Relaxed crystal structures

Sc2CdH2 (I4/mmm), relaxed in r2SCAN:
{"group": "I4/mmm", "cell": {"a": 3.498, "c": 11.396}, "sites": [["Sc", "4e", 0, 0, 0.3425], ["Cd", "2a", 0, 0, 0], ["H", "4d", 0, 0.5, 0.25]]}

Sc2AsO2 (I4/mmm), relaxed in r2SCAN:
{"group": "I4/mmm", "cell": {"a": 3.551, "c": 12.035}, "sites": [["As", "2a", 0, 0, 0], ["Sc", "4e", 0, 0, 0.3358], ["O", "4d", 0, 0.5, 0.25]]}
